Relaxed surfaces of Li2ZnSnS4 (I-42m)

Miller indices refer to the conventional cell with roughly a = 5.4 Å, c = 11.1 Å. A slab's termination, or an adsorbate's site, needn't be the most stable one. Unless it was free, the lattice is the bulk crystal's, which may come from another functional.

A (001) slab (6 Li, 12 S, 3 Sn and 3 Zn atoms), relaxed in r2SCAN+rVV10:
24
Lattice="5.3995 0 0 0 5.3995 0 0 0 31.4138" pbc="T T F"
Li 0 2.7 7.658
S 3.926 1.262 8.562
S 1.473 4.137 8.562
Sn 0 0 9.999
Zn 2.7 2.7 9.978
S 1.371 1.394 11.407
S 4.029 4.005 11.407
Li 2.7 0 12.838
Li 0 2.7 12.862
S 4.076 1.319 14.293
S 1.324 4.081 14.293
Zn 0 0 15.707
Sn 2.7 2.7 15.707
S 1.324 1.319 17.121
S 4.076 4.081 17.121
Li 2.7 0 18.576
Li 0 2.7 18.552
S 4.029 1.394 20.007
S 1.371 4.005 20.007
Sn 0 0 21.415
Zn 2.7 2.7 21.436
S 1.473 1.262 22.852
S 3.926 4.137 22.852
Li 0 2.7 23.756

A (001) slab (6 Li, 12 S, 3 Sn and 3 Zn atoms), relaxed in r2SCAN+rVV10 with the first 12 atoms held:
24
Lattice="5.3995 0 0 0 5.3995 0 0 0 29.9722" pbc="T T F"
S 1.321 1.321 11.41
S 4.078 4.078 11.41
Li 2.7 0 12.851
Li 0 2.7 12.851
S 4.021 1.379 14.293
S 1.379 4.021 14.293
Sn 0 0 15.707
Zn 2.7 2.7 15.707
S 1.379 1.379 17.121
S 4.021 4.021 17.121
Li 2.7 0 18.563
Li 0 2.7 18.563
Li 2.7 0 7.29
Li 0 2.7 7.29
S 4.14 1.26 8.469
S 1.26 4.14 8.469
Zn 0 0 10.05
Sn 2.7 2.7 9.973
S 4.073 1.326 19.945
S 1.326 4.073 19.945
Zn 0 0 21.384
Sn 2.7 2.7 21.407
S 1.313 1.313 22.793
S 4.086 4.086 22.793

A (101) slab (12 Li, 24 S, 6 Sn and 6 Zn atoms), relaxed in r2SCAN+rVV10 with the first 22 atoms held:
48
Lattice="6.8699 0 0 -2.6261 9.9302 0 0 0 28.9248" pbc="T T F"
S 0.092 1.397 11.431
S 2.214 6.363 11.431
Zn 4.748 0.907 12.022
Zn 0 5.872 12.022
S 3.572 2.846 12.612
S -1.176 7.811 12.612
Li 1.313 2.375 13.242
Li 3.435 7.34 13.242
S 0.137 4.377 13.82
S 2.259 9.342 13.82
Sn 4.748 3.843 14.462
Sn 0 8.808 14.462
S 1.451 0.879 15.104
S 3.572 5.844 15.104
Li 6.061 0.346 15.683
Li 1.313 5.311 15.683
S 4.84 2.304 16.313
S 0.092 7.269 16.313
Zn 2.626 1.814 16.903
Zn 4.748 6.779 16.903
S 1.451 3.753 17.493
S 3.572 8.718 17.493
S 1.035 7.279 7.45
S 5.838 2.161 7.67
Li -0.979 6.448 8.22
Zn 6.389 0.186 8.266
Li 3.603 1.654 8.496
S 2.309 3.533 8.853
S 4.382 8.217 9.032
Sn 1.971 7.743 9.497
Sn 0.167 3.065 9.645
S -1.145 5.014 10.177
S 1.041 9.91 10.183
Li 3.442 4.385 10.745
Li -1.231 9.378 10.826
Li 1.264 8.305 18.072
Li -0.838 3.301 18.202
S 2.798 0.397 18.754
S 4.829 5.381 18.757
Sn 0.482 0.004 19.286
Sn 2.625 4.53 19.417
S 1.292 6.614 19.857
S 6.167 1.846 20.069
Li 3.883 1.599 20.57
Zn 3.106 7.478 20.596
Li -0.934 6.287 20.68
S -1.972 8.425 21.264
S 2.921 3.537 21.461

A (103) slab (8 Li, 16 S, 4 Sn and 4 Zn atoms), relaxed in r2SCAN+rVV10 with the first 12 atoms held:
32
Lattice="5.3995 0 0 -2.6998 9.9105 0 0 0 26.31" pbc="T T F"
Zn 2.7 1.085 11.03
S 1.379 2.98 11.424
Li 2.7 4.937 11.808
S 1.321 6.847 12.224
Sn 2.7 8.789 12.585
S 4.021 0.82 12.947
Li 0 2.731 13.363
S 4.078 4.688 13.747
Zn 0 6.583 14.141
S -1.321 8.477 14.536
Li 2.7 0.524 14.919
S 1.321 2.435 15.336
Li 2.763 2.054 7.369
S 1.19 3.707 7.471
S 1.276 7.515 8.04
Zn 2.263 5.618 8.325
Li 2.598 9.128 8.867
S 4.055 1.304 9.107
Sn -0.033 3.3 9.499
S -1.399 5.248 9.825
Li 0.109 7.19 10.055
S -1.283 9.096 10.659
Sn 2.727 4.362 15.716
S 1.327 6.299 16.048
Li 2.737 8.136 16.557
S 4.143 0.292 16.836
Zn -0.036 2.32 17.275
S 3.961 4.074 17.736
Li -0.072 6.009 17.912
Sn 2.291 0.106 18.314
S -1.307 7.912 18.596
S 1.216 1.935 19.212
